Relaxed structures from a DFT study of an adlayer of NO on Mo(111)

They can include metastable forms and reference structures, such as a clean host or a free molecule. Learned potentials proposed many of the starting structures, and made any amorphous part.

A slab (Mo84N8O8), relaxed in rev-vdW-DF2 with the first 42 atoms held:
100
Lattice="11.7814 0 0 -5.8907 10.203 0 0 0 27.5" pbc="T T F"
Mo 9.257 0.486 6
Mo 1.683 1.943 6
Mo 5.891 3.401 6
Mo -1.683 4.859 6
Mo 2.525 6.316 6
Mo 6.732 7.774 6
Mo -0.841 9.231 6
Mo 6.732 0.972 6.909
Mo -0.841 2.429 6.909
Mo 3.366 3.887 6.909
Mo 7.574 5.344 6.909
Mo 0 6.802 6.909
Mo 4.208 8.26 6.909
Mo -3.366 9.717 6.909
Mo 0 0 7.818
Mo 4.208 1.458 7.818
Mo 8.415 2.915 7.818
Mo 0.842 4.373 7.818
Mo 5.049 5.83 7.818
Mo -2.525 7.288 7.818
Mo 1.683 8.745 7.818
Mo 9.257 0.486 8.727
Mo 1.683 1.943 8.727
Mo 5.891 3.401 8.727
Mo -1.683 4.859 8.727
Mo 2.525 6.316 8.727
Mo 6.732 7.774 8.727
Mo -0.841 9.231 8.727
Mo 6.732 0.972 9.636
Mo -0.841 2.429 9.636
Mo 3.366 3.887 9.636
Mo 7.574 5.344 9.636
Mo 0 6.802 9.636
Mo 4.208 8.26 9.636
Mo -3.366 9.717 9.636
Mo 0 0 10.545
Mo 4.208 1.458 10.545
Mo 8.415 2.915 10.545
Mo 0.842 4.373 10.545
Mo 5.049 5.83 10.545
Mo -2.525 7.288 10.545
Mo 1.683 8.745 10.545
Mo 9.263 0.495 11.482
Mo 1.673 1.948 11.458
Mo 5.905 3.404 11.479
Mo -1.692 4.85 11.469
Mo 2.525 6.312 11.472
Mo 6.722 7.761 11.48
Mo -0.855 9.246 11.457
Mo -0.014 6.792 12.329
Mo -3.379 9.692 12.319
Mo 6.754 0.992 12.376
Mo -0.823 2.444 12.387
Mo 3.375 3.863 12.376
Mo 7.591 5.341 12.39
Mo 4.22 8.25 12.372
Mo 4.201 1.474 13.306
Mo 0.81 4.426 13.313
Mo 5.023 5.785 13.303
Mo -2.547 7.307 13.287
Mo 1.635 8.749 13.281
Mo 5.86 10.187 13.332
Mo 8.456 2.916 13.361
Mo 1.752 1.8 14.139
Mo -0.85 9.248 14.127
Mo 9.325 0.46 14.224
Mo 2.562 6.248 14.173
Mo 5.909 3.408 14.283
Mo -1.613 4.876 14.294
Mo 6.795 7.715 14.318
Mo 6.68 0.948 14.976
Mo 7.648 5.361 15.039
Mo -0.045 7.006 15.002
Mo 4.053 8.155 15
Mo -3.377 9.735 15.016
Mo -0.671 2.481 15.123
Mo 3.189 3.847 15.159
N 1.335 3.005 15.795
Mo 8.575 2.737 15.945
Mo 5.829 9.958 15.943
Mo 4.418 1.408 16.032
Mo 0.836 4.882 16.045
Mo 5.221 5.789 15.952
Mo 1.871 8.757 16.019
Mo -2.356 7.412 16.064
N 8.303 0.761 16.198
N 4.943 3.761 16.178
N -2.348 5.412 16.212
N 5.711 7.928 16.233
N 1.402 6.834 16.613
N -2.223 9.884 16.634
N -0.666 1.238 16.927
O 8.4 4.589 16.871
O 2.118 3.236 16.965
O 0.045 6.576 17.077
O -1.356 2.36 17.157
O 4.994 2.862 17.272
O 2.479 10.137 17.327
O 5.777 7.053 17.362
O -1.91 8.81 17.41

A slab (Mo84N9O9), relaxed in rev-vdW-DF2 with the first 42 atoms held:
102
Lattice="11.7814 0 0 -5.8907 10.203 0 0 0 27.5" pbc="T T F"
Mo 9.257 0.486 6
Mo 1.683 1.943 6
Mo 5.891 3.401 6
Mo -1.683 4.859 6
Mo 2.525 6.316 6
Mo 6.732 7.774 6
Mo -0.841 9.231 6
Mo 6.732 0.972 6.909
Mo -0.841 2.429 6.909
Mo 3.366 3.887 6.909
Mo 7.574 5.344 6.909
Mo 0 6.802 6.909
Mo 4.208 8.26 6.909
Mo -3.366 9.717 6.909
Mo 0 0 7.818
Mo 4.208 1.458 7.818
Mo 8.415 2.915 7.818
Mo 0.842 4.373 7.818
Mo 5.049 5.83 7.818
Mo -2.525 7.288 7.818
Mo 1.683 8.745 7.818
Mo 9.257 0.486 8.727
Mo 1.683 1.943 8.727
Mo 5.891 3.401 8.727
Mo -1.683 4.859 8.727
Mo 2.525 6.316 8.727
Mo 6.732 7.774 8.727
Mo -0.841 9.231 8.727
Mo 6.732 0.972 9.636
Mo -0.841 2.429 9.636
Mo 3.366 3.887 9.636
Mo 7.574 5.344 9.636
Mo 0 6.802 9.636
Mo 4.208 8.26 9.636
Mo -3.366 9.717 9.636
Mo 0 0 10.545
Mo 4.208 1.458 10.545
Mo 8.415 2.915 10.545
Mo 0.842 4.373 10.545
Mo 5.049 5.83 10.545
Mo -2.525 7.288 10.545
Mo 1.683 8.745 10.545
Mo 9.257 0.48 11.443
Mo 5.875 3.4 11.438
Mo 1.704 1.957 11.47
Mo -1.671 4.863 11.464
Mo 2.507 6.315 11.479
Mo 6.736 7.775 11.462
Mo -0.856 9.217 11.486
Mo 6.744 0.942 12.323
Mo 4.191 8.264 12.33
Mo -0.828 2.429 12.358
Mo 3.373 3.911 12.402
Mo 7.59 5.332 12.371
Mo -0.009 6.788 12.404
Mo -3.344 9.719 12.363
Mo 8.407 2.925 13.237
Mo 0.036 0.012 13.277
Mo 4.154 1.461 13.327
Mo 0.876 4.372 13.328
Mo 5.028 5.858 13.252
Mo -2.573 7.255 13.335
Mo 1.656 8.741 13.324
Mo 5.957 3.31 14.129
Mo 6.715 7.733 14.141
Mo 9.299 0.475 14.225
Mo 1.726 1.928 14.235
Mo -1.698 4.843 14.306
Mo -0.833 9.201 14.263
Mo 2.601 6.368 14.369
Mo 6.676 1.028 14.892
Mo -0.89 2.418 14.923
Mo 4.227 8.373 15.008
Mo -0.065 6.745 15.075
Mo 3.59 3.966 15.156
Mo 7.353 5.296 15.184
Mo -3.464 9.57 15.177
Mo 0.995 4.203 15.911
N 5.501 4.383 15.864
Mo 0.084 0.07 16.026
Mo 4.106 1.243 15.989
Mo 8.642 2.817 15.979
Mo -2.487 6.997 15.985
Mo 1.734 8.882 15.96
N 8.315 0.659 16.105
Mo 5.157 6.329 16.132
N 0.686 2.226 16.228
N 1.566 6.125 16.183
N -2.689 4.936 16.256
N -0.344 10.163 16.346
N 5.167 8.643 16.801
N 3.411 2.687 16.927
O 1.007 7.18 16.915
N -3.069 8.801 16.858
O 6.276 4.606 17.009
O 2.765 3.824 17.163
O 8.71 1.254 17.285
O 0.303 9.538 17.323
O 0.622 1.442 17.381
O 9.231 4.131 17.379
O 5.514 7.612 17.61
O -2.91 7.993 17.84

A slab (Mo84N9O9), relaxed in rev-vdW-DF2 with the first 42 atoms held:
102
Lattice="11.7814 0 0 -5.8907 10.203 0 0 0 27.5" pbc="T T F"
Mo 9.257 0.486 6
Mo 1.683 1.943 6
Mo 5.891 3.401 6
Mo -1.683 4.859 6
Mo 2.525 6.316 6
Mo 6.732 7.774 6
Mo -0.841 9.231 6
Mo 6.732 0.972 6.909
Mo -0.841 2.429 6.909
Mo 3.366 3.887 6.909
Mo 7.574 5.344 6.909
Mo 0 6.802 6.909
Mo 4.208 8.26 6.909
Mo -3.366 9.717 6.909
Mo 0 0 7.818
Mo 4.208 1.458 7.818
Mo 8.415 2.915 7.818
Mo 0.842 4.373 7.818
Mo 5.049 5.83 7.818
Mo -2.525 7.288 7.818
Mo 1.683 8.745 7.818
Mo 9.257 0.486 8.727
Mo 1.683 1.943 8.727
Mo 5.891 3.401 8.727
Mo -1.683 4.859 8.727
Mo 2.525 6.316 8.727
Mo 6.732 7.774 8.727
Mo -0.841 9.231 8.727
Mo 6.732 0.972 9.636
Mo -0.841 2.429 9.636
Mo 3.366 3.887 9.636
Mo 7.574 5.344 9.636
Mo 0 6.802 9.636
Mo 4.208 8.26 9.636
Mo -3.366 9.717 9.636
Mo 0 0 10.545
Mo 4.208 1.458 10.545
Mo 8.415 2.915 10.545
Mo 0.842 4.373 10.545
Mo 5.049 5.83 10.545
Mo -2.525 7.288 10.545
Mo 1.683 8.745 10.545
Mo 9.28 0.496 11.481
Mo 1.669 1.944 11.459
Mo 5.903 3.411 11.476
Mo -1.702 4.852 11.472
Mo 2.522 6.312 11.468
Mo 6.713 7.765 11.476
Mo -0.854 9.246 11.458
Mo -0.024 6.798 12.319
Mo 4.229 8.261 12.34
Mo -3.38 9.691 12.336
Mo 6.763 0.982 12.365
Mo -0.82 2.432 12.403
Mo 3.368 3.876 12.377
Mo 7.579 5.338 12.397
Mo 4.214 1.484 13.264
Mo 0.782 4.43 13.307
Mo 5.013 5.795 13.343
Mo -2.557 7.32 13.294
Mo 1.662 8.758 13.265
Mo 8.453 2.9 13.367
Mo 5.871 10.18 13.381
Mo 1.766 1.841 14.149
Mo 2.525 6.284 14.138
Mo -0.852 9.241 14.151
Mo 9.35 0.426 14.255
Mo 5.924 3.397 14.265
Mo -1.642 4.887 14.312
Mo 6.805 7.716 14.284
Mo 6.701 0.927 14.952
Mo -0.001 6.998 14.968
Mo 4.1 8.132 14.998
Mo -3.327 9.832 15.038
Mo -0.674 2.43 15.143
Mo 3.139 3.911 15.147
Mo 7.539 5.309 15.051
N 1.313 2.993 15.829
Mo 8.543 2.701 15.944
Mo 4.451 1.527 15.975
Mo 0.801 4.88 16.044
Mo 5.11 5.725 15.971
Mo -2.502 7.314 16.021
Mo 1.818 8.772 16.003
Mo 5.864 9.867 16.143
N 8.304 0.717 16.209
N 4.901 3.669 16.173
N -2.439 5.338 16.227
N -4.37 8.411 16.252
N -1.912 9.889 16.483
N 1.306 6.847 16.664
N 4.801 7.513 16.771
N 11.041 1.224 16.892
O 8.336 4.523 16.895
O 2.088 3.286 16.985
O -0.047 6.548 17.053
O 10.358 2.321 17.195
O -1.651 8.842 17.221
O 4.978 2.875 17.347
O 2.44 10.11 17.349
O -4.045 7.695 17.358
O 5.211 8.479 17.566

A slab (Mo84N9O9), relaxed in rev-vdW-DF2 with the first 42 atoms held:
102
Lattice="11.7814 0 0 -5.8907 10.203 0 0 0 27.5" pbc="T T F"
Mo 9.257 0.486 6
Mo 1.683 1.943 6
Mo 5.891 3.401 6
Mo -1.683 4.859 6
Mo 2.525 6.316 6
Mo 6.732 7.774 6
Mo -0.841 9.231 6
Mo 6.732 0.972 6.909
Mo -0.841 2.429 6.909
Mo 3.366 3.887 6.909
Mo 7.574 5.344 6.909
Mo 0 6.802 6.909
Mo 4.208 8.26 6.909
Mo -3.366 9.717 6.909
Mo 0 0 7.818
Mo 4.208 1.458 7.818
Mo 8.415 2.915 7.818
Mo 0.842 4.373 7.818
Mo 5.049 5.83 7.818
Mo -2.525 7.288 7.818
Mo 1.683 8.745 7.818
Mo 9.257 0.486 8.727
Mo 1.683 1.943 8.727
Mo 5.891 3.401 8.727
Mo -1.683 4.859 8.727
Mo 2.525 6.316 8.727
Mo 6.732 7.774 8.727
Mo -0.841 9.231 8.727
Mo 6.732 0.972 9.636
Mo -0.841 2.429 9.636
Mo 3.366 3.887 9.636
Mo 7.574 5.344 9.636
Mo 0 6.802 9.636
Mo 4.208 8.26 9.636
Mo -3.366 9.717 9.636
Mo 0 0 10.545
Mo 4.208 1.458 10.545
Mo 8.415 2.915 10.545
Mo 0.842 4.373 10.545
Mo 5.049 5.83 10.545
Mo -2.525 7.288 10.545
Mo 1.683 8.745 10.545
Mo 9.257 0.48 11.443
Mo 5.875 3.4 11.438
Mo 1.704 1.957 11.47
Mo -1.671 4.863 11.464
Mo 2.507 6.315 11.479
Mo 6.736 7.776 11.462
Mo -0.856 9.217 11.486
Mo 6.745 0.942 12.323
Mo 4.191 8.264 12.33
Mo -0.828 2.429 12.358
Mo 3.373 3.911 12.403
Mo 7.59 5.332 12.371
Mo -0.008 6.788 12.405
Mo -3.344 9.72 12.363
Mo 8.407 2.925 13.237
Mo 0.037 0.011 13.277
Mo 4.154 1.461 13.328
Mo 0.877 4.372 13.328
Mo 5.028 5.858 13.252
Mo -2.573 7.255 13.335
Mo 1.657 8.741 13.324
Mo 5.957 3.31 14.129
Mo 6.716 7.733 14.14
Mo 9.299 0.475 14.225
Mo 1.726 1.928 14.235
Mo -1.698 4.844 14.305
Mo -0.832 9.201 14.262
Mo 2.601 6.368 14.369
Mo 6.676 1.029 14.892
Mo -0.89 2.418 14.923
Mo 4.228 8.373 15.009
Mo -0.065 6.746 15.075
Mo 3.59 3.966 15.158
Mo 7.353 5.296 15.184
Mo -3.463 9.569 15.177
Mo 0.993 4.203 15.911
N 5.5 4.381 15.866
Mo 0.085 0.07 16.025
Mo 4.106 1.243 15.989
Mo 8.643 2.818 15.979
Mo -2.487 6.996 15.986
Mo 1.734 8.882 15.96
N 8.314 0.66 16.104
Mo 5.158 6.328 16.131
N 0.687 2.225 16.226
N 1.566 6.125 16.182
N -2.688 4.936 16.256
N -0.343 10.165 16.347
N 5.172 8.641 16.799
N 3.409 2.686 16.926
O 1.008 7.18 16.916
N -3.068 8.8 16.858
O 6.274 4.608 17.01
O 2.763 3.822 17.164
O 8.708 1.254 17.286
O 0.303 9.538 17.323
O 0.623 1.442 17.38
O 9.231 4.131 17.38
O 5.519 7.611 17.609
O -2.909 7.995 17.841

A slab (Mo84N11O11), relaxed in rev-vdW-DF2 with the first 42 atoms held:
106
Lattice="11.7814 0 0 -5.8907 10.203 0 0 0 27.5" pbc="T T F"
Mo 9.257 0.486 6
Mo 1.683 1.943 6
Mo 5.891 3.401 6
Mo -1.683 4.859 6
Mo 2.525 6.316 6
Mo 6.732 7.774 6
Mo -0.841 9.231 6
Mo 6.732 0.972 6.909
Mo -0.841 2.429 6.909
Mo 3.366 3.887 6.909
Mo 7.574 5.344 6.909
Mo 0 6.802 6.909
Mo 4.208 8.26 6.909
Mo -3.366 9.717 6.909
Mo 0 0 7.818
Mo 4.208 1.458 7.818
Mo 8.415 2.915 7.818
Mo 0.842 4.373 7.818
Mo 5.049 5.83 7.818
Mo -2.525 7.288 7.818
Mo 1.683 8.745 7.818
Mo 9.257 0.486 8.727
Mo 1.683 1.943 8.727
Mo 5.891 3.401 8.727
Mo -1.683 4.859 8.727
Mo 2.525 6.316 8.727
Mo 6.732 7.774 8.727
Mo -0.841 9.231 8.727
Mo 6.732 0.972 9.636
Mo -0.841 2.429 9.636
Mo 3.366 3.887 9.636
Mo 7.574 5.344 9.636
Mo 0 6.802 9.636
Mo 4.208 8.26 9.636
Mo -3.366 9.717 9.636
Mo 0 0 10.545
Mo 4.208 1.458 10.545
Mo 8.415 2.915 10.545
Mo 0.842 4.373 10.545
Mo 5.049 5.83 10.545
Mo -2.525 7.288 10.545
Mo 1.683 8.745 10.545
Mo 5.876 3.41 11.439
Mo 6.742 7.766 11.449
Mo 9.267 0.486 11.454
Mo 1.699 1.953 11.461
Mo -1.677 4.861 11.466
Mo 2.527 6.325 11.472
Mo -0.839 9.214 11.475
Mo 6.757 0.938 12.313
Mo 4.219 8.259 12.348
Mo -0.824 2.44 12.381
Mo 3.352 3.906 12.377
Mo 7.578 5.34 12.385
Mo -0.005 6.799 12.381
Mo -3.357 9.707 12.351
Mo 0.034 0.005 13.25
Mo 4.156 1.448 13.294
Mo 8.413 2.933 13.252
Mo 0.865 4.387 13.312
Mo 5.017 5.883 13.323
Mo -2.546 7.249 13.305
Mo 1.679 8.748 13.35
Mo 5.919 3.277 14.085
Mo 6.766 7.727 14.248
Mo -0.826 9.208 14.228
Mo 9.305 0.463 14.271
Mo 1.732 1.959 14.277
Mo -1.69 4.872 14.298
Mo 2.547 6.327 14.286
Mo 6.725 1.038 14.886
Mo -0.909 2.444 14.995
Mo 4.199 8.37 15.011
Mo 3.529 3.944 15.051
Mo -0.065 6.756 15.054
Mo -3.309 9.63 15.099
Mo 7.408 5.239 15.193
N 5.487 4.451 15.73
Mo 0.173 0.03 15.872
Mo 4.207 1.291 15.948
Mo 8.641 2.822 16.01
Mo -2.51 7.045 15.981
N 1.527 6.081 16.13
N 8.328 0.691 16.188
N 0.749 2.058 16.194
Mo 0.858 4.172 16.203
Mo 5.128 6.294 16.24
N 6.035 8.193 16.199
Mo 1.717 8.892 16.177
N -2.713 5.003 16.328
N -0.254 10.125 16.291
N 3.303 8.081 16.85
N -2.877 8.898 16.806
N 3.496 2.723 16.894
O 6.26 4.487 16.924
O 0.91 7.126 16.899
O 2.825 3.845 17.114
O 0.718 1.221 17.339
O 8.655 1.345 17.366
O 9.086 4.175 17.422
O 6.288 7.543 17.367
O 0.315 9.646 17.432
O 3.719 7.128 17.621
N 0.001 4.388 17.82
O -2.526 8.177 17.806
O -0.362 4.524 18.924

A slab (Mo84N11O11), relaxed in rev-vdW-DF2 with the first 42 atoms held:
106
Lattice="11.7814 0 0 -5.8907 10.203 0 0 0 27.5" pbc="T T F"
Mo 9.257 0.486 6
Mo 1.683 1.943 6
Mo 5.891 3.401 6
Mo -1.683 4.859 6
Mo 2.525 6.316 6
Mo 6.732 7.774 6
Mo -0.841 9.231 6
Mo 6.732 0.972 6.909
Mo -0.841 2.429 6.909
Mo 3.366 3.887 6.909
Mo 7.574 5.344 6.909
Mo 0 6.802 6.909
Mo 4.208 8.26 6.909
Mo -3.366 9.717 6.909
Mo 0 0 7.818
Mo 4.208 1.458 7.818
Mo 8.415 2.915 7.818
Mo 0.842 4.373 7.818
Mo 5.049 5.83 7.818
Mo -2.525 7.288 7.818
Mo 1.683 8.745 7.818
Mo 9.257 0.486 8.727
Mo 1.683 1.943 8.727
Mo 5.891 3.401 8.727
Mo -1.683 4.859 8.727
Mo 2.525 6.316 8.727
Mo 6.732 7.774 8.727
Mo -0.841 9.231 8.727
Mo 6.732 0.972 9.636
Mo -0.841 2.429 9.636
Mo 3.366 3.887 9.636
Mo 7.574 5.344 9.636
Mo 0 6.802 9.636
Mo 4.208 8.26 9.636
Mo -3.366 9.717 9.636
Mo 0 0 10.545
Mo 4.208 1.458 10.545
Mo 8.415 2.915 10.545
Mo 0.842 4.373 10.545
Mo 5.049 5.83 10.545
Mo -2.525 7.288 10.545
Mo 1.683 8.745 10.545
Mo 5.885 3.409 11.439
Mo 6.738 7.761 11.446
Mo 9.26 0.484 11.456
Mo 1.694 1.955 11.457
Mo -1.686 4.861 11.475
Mo 2.531 6.32 11.482
Mo -0.841 9.231 11.466
Mo 6.768 0.953 12.314
Mo 3.371 3.901 12.349
Mo -3.377 9.722 12.297
Mo -0.841 2.445 12.381
Mo 7.584 5.342 12.418
Mo 0.007 6.773 12.38
Mo 4.215 8.243 12.354
Mo -5.878 10.2 13.229
Mo 4.153 1.486 13.337
Mo 8.406 2.911 13.28
Mo 0.872 4.374 13.314
Mo 5.068 5.898 13.328
Mo -2.552 7.266 13.28
Mo 1.666 8.761 13.361
Mo 5.932 3.281 14.081
Mo -0.84 9.229 14.076
Mo 9.289 0.435 14.272
Mo 1.718 1.966 14.259
Mo 2.546 6.288 14.317
Mo 6.786 7.727 14.285
Mo -1.687 4.906 14.353
Mo -3.304 9.728 14.944
Mo 6.62 1.015 15.043
Mo -0.889 2.415 14.984
Mo 3.556 3.948 15.022
Mo 4.205 8.329 15.028
Mo -0.087 6.835 15.073
Mo 7.497 5.227 15.31
N 5.557 4.408 15.763
Mo -5.741 10.171 15.828
Mo -2.468 7.352 15.879
Mo 8.605 2.735 15.96
N 8.352 0.58 16.161
N 0.731 1.965 16.179
N 1.483 6.048 16.166
N 6.04 8.142 16.224
Mo 1.69 8.824 16.2
Mo 4.144 1.282 16.277
Mo 0.965 4.105 16.256
N -2.533 4.627 16.282
Mo 5.109 6.239 16.262
N 5.813 0.545 16.841
N 2.878 3.463 16.787
N -2.512 9.749 16.788
O 6.364 4.285 16.912
O 0.869 7.088 16.946
N 3.308 8.039 16.871
O -3.082 5.715 17.028
O 0.703 1.127 17.322
O 8.745 1.281 17.311
O 6.217 7.508 17.412
O -2.262 8.652 17.471
O 0.386 9.702 17.497
O 3.664 7.059 17.637
O 3.415 2.619 17.652
N 0.026 4.157 17.84
O -0.608 4.136 18.827

A slab (Mo84N11O11), relaxed in rev-vdW-DF2 with the first 42 atoms held:
106
Lattice="11.7814 0 0 -5.8907 10.203 0 0 0 27.5" pbc="T T F"
Mo 9.257 0.486 6
Mo 1.683 1.943 6
Mo 5.891 3.401 6
Mo -1.683 4.859 6
Mo 2.525 6.316 6
Mo 6.732 7.774 6
Mo -0.841 9.231 6
Mo 6.732 0.972 6.909
Mo -0.841 2.429 6.909
Mo 3.366 3.887 6.909
Mo 7.574 5.344 6.909
Mo 0 6.802 6.909
Mo 4.208 8.26 6.909
Mo -3.366 9.717 6.909
Mo 0 0 7.818
Mo 4.208 1.458 7.818
Mo 8.415 2.915 7.818
Mo 0.842 4.373 7.818
Mo 5.049 5.83 7.818
Mo -2.525 7.288 7.818
Mo 1.683 8.745 7.818
Mo 9.257 0.486 8.727
Mo 1.683 1.943 8.727
Mo 5.891 3.401 8.727
Mo -1.683 4.859 8.727
Mo 2.525 6.316 8.727
Mo 6.732 7.774 8.727
Mo -0.841 9.231 8.727
Mo 6.732 0.972 9.636
Mo -0.841 2.429 9.636
Mo 3.366 3.887 9.636
Mo 7.574 5.344 9.636
Mo 0 6.802 9.636
Mo 4.208 8.26 9.636
Mo -3.366 9.717 9.636
Mo 0 0 10.545
Mo 4.208 1.458 10.545
Mo 8.415 2.915 10.545
Mo 0.842 4.373 10.545
Mo 5.049 5.83 10.545
Mo -2.525 7.288 10.545
Mo 1.683 8.745 10.545
Mo 5.879 3.411 11.437
Mo 6.744 7.767 11.449
Mo 9.266 0.485 11.463
Mo 1.698 1.948 11.465
Mo -1.675 4.861 11.466
Mo 2.528 6.326 11.476
Mo -0.847 9.214 11.469
Mo 6.754 0.94 12.309
Mo 3.356 3.9 12.349
Mo 4.216 8.255 12.345
Mo -0.83 2.439 12.379
Mo 7.584 5.342 12.392
Mo -0.004 6.803 12.384
Mo -3.359 9.7 12.365
Mo 0.042 -0.001 13.248
Mo 8.418 2.937 13.249
Mo 4.146 1.457 13.303
Mo 0.874 4.382 13.317
Mo 5.039 5.904 13.309
Mo -2.55 7.253 13.315
Mo 1.672 8.745 13.363
Mo 5.918 3.278 14.084
Mo -0.845 9.225 14.213
Mo 9.304 0.463 14.275
Mo 1.715 1.927 14.267
Mo -1.687 4.865 14.291
Mo 2.546 6.298 14.302
Mo 6.768 7.724 14.27
Mo 6.706 1.051 14.863
Mo -0.919 2.441 14.997
Mo 3.532 3.939 15.028
Mo -0.058 6.767 15.043
Mo 4.191 8.359 14.999
Mo 7.416 5.233 15.214
Mo -3.283 9.656 15.164
N 5.503 4.418 15.738
Mo -5.743 10.194 15.856
Mo 8.653 2.812 16.022
Mo -2.487 7.031 15.989
Mo 4.119 1.378 16.07
N -0.362 10.167 16.116
N 8.28 0.693 16.208
N 0.675 1.988 16.22
N 1.483 6.048 16.157
Mo 5.099 6.255 16.234
N 6.01 8.159 16.214
Mo 1.681 8.891 16.201
Mo 0.968 4.096 16.3
N -2.681 4.996 16.332
N 2.856 3.456 16.802
N 3.272 8.076 16.823
N -2.92 8.84 16.847
O 6.284 4.446 16.926
O 0.885 7.12 16.909
O 0.106 9.604 17.285
O 0.626 1.156 17.366
O 8.629 1.339 17.384
O 9.153 4.168 17.423
O 6.226 7.503 17.383
O 3.351 2.453 17.545
O 3.67 7.122 17.6
O -2.639 8.098 17.853
N 0.241 4.159 17.992
O -0.149 4.133 19.094

A slab (Mo84N11O11), relaxed in rev-vdW-DF2 with the first 42 atoms held:
106
Lattice="11.7814 0 0 -5.8907 10.203 0 0 0 27.5" pbc="T T F"
Mo 9.257 0.486 6
Mo 1.683 1.943 6
Mo 5.891 3.401 6
Mo -1.683 4.859 6
Mo 2.525 6.316 6
Mo 6.732 7.774 6
Mo -0.841 9.231 6
Mo 6.732 0.972 6.909
Mo -0.841 2.429 6.909
Mo 3.366 3.887 6.909
Mo 7.574 5.344 6.909
Mo 0 6.802 6.909
Mo 4.208 8.26 6.909
Mo -3.366 9.717 6.909
Mo 0 0 7.818
Mo 4.208 1.458 7.818
Mo 8.415 2.915 7.818
Mo 0.842 4.373 7.818
Mo 5.049 5.83 7.818
Mo -2.525 7.288 7.818
Mo 1.683 8.745 7.818
Mo 9.257 0.486 8.727
Mo 1.683 1.943 8.727
Mo 5.891 3.401 8.727
Mo -1.683 4.859 8.727
Mo 2.525 6.316 8.727
Mo 6.732 7.774 8.727
Mo -0.841 9.231 8.727
Mo 6.732 0.972 9.636
Mo -0.841 2.429 9.636
Mo 3.366 3.887 9.636
Mo 7.574 5.344 9.636
Mo 0 6.802 9.636
Mo 4.208 8.26 9.636
Mo -3.366 9.717 9.636
Mo 0 0 10.545
Mo 4.208 1.458 10.545
Mo 8.415 2.915 10.545
Mo 0.842 4.373 10.545
Mo 5.049 5.83 10.545
Mo -2.525 7.288 10.545
Mo 1.683 8.745 10.545
Mo 5.879 3.409 11.438
Mo 9.263 0.484 11.458
Mo 1.693 1.948 11.458
Mo -1.679 4.859 11.467
Mo 2.531 6.327 11.478
Mo 6.742 7.768 11.451
Mo -0.843 9.224 11.484
Mo 6.769 0.949 12.311
Mo 3.359 3.904 12.347
Mo 4.215 8.254 12.349
Mo -0.838 2.437 12.372
Mo 7.586 5.34 12.394
Mo 0.009 6.782 12.365
Mo -3.375 9.707 12.352
Mo -5.855 10.202 13.242
Mo 4.144 1.461 13.307
Mo 8.407 2.914 13.261
Mo 0.874 4.387 13.31
Mo 5.048 5.91 13.308
Mo -2.547 7.256 13.305
Mo 1.673 8.765 13.355
Mo 5.925 3.263 14.081
Mo -0.837 9.221 14.106
Mo 9.288 0.458 14.274
Mo 1.696 1.934 14.252
Mo -1.69 4.858 14.28
Mo 2.548 6.315 14.306
Mo 6.785 7.737 14.275
Mo 6.623 1.029 15.021
Mo -0.916 2.452 14.989
Mo 3.542 3.943 15.002
Mo -0.064 6.828 15.048
Mo 4.194 8.368 15.019
Mo 7.443 5.219 15.209
Mo -3.194 9.696 15.166
N 5.513 4.429 15.722
Mo -5.719 10.192 15.837
Mo 8.666 2.779 16.024
Mo -2.463 7.027 15.984
Mo 4.128 1.439 16.065
N 8.348 0.682 16.18
N 0.677 1.982 16.203
N 1.481 6.052 16.152
Mo 5.112 6.26 16.231
N 6.035 8.164 16.214
Mo 1.672 8.871 16.191
Mo 0.995 4.102 16.291
N -2.673 5.017 16.35
N 5.707 0.531 16.74
N 2.871 3.41 16.776
N -2.845 8.856 16.833
O 6.3 4.447 16.911
O 0.885 7.113 16.919
N 3.297 8.102 16.859
O 0.679 1.153 17.346
O 8.729 1.278 17.37
O 9.18 4.155 17.405
O 6.241 7.507 17.383
O 0.261 9.705 17.431
O 3.426 2.566 17.629
O 3.678 7.104 17.592
O -2.537 8.129 17.836
N 0.291 4.156 17.992
O -0.091 4.128 19.097
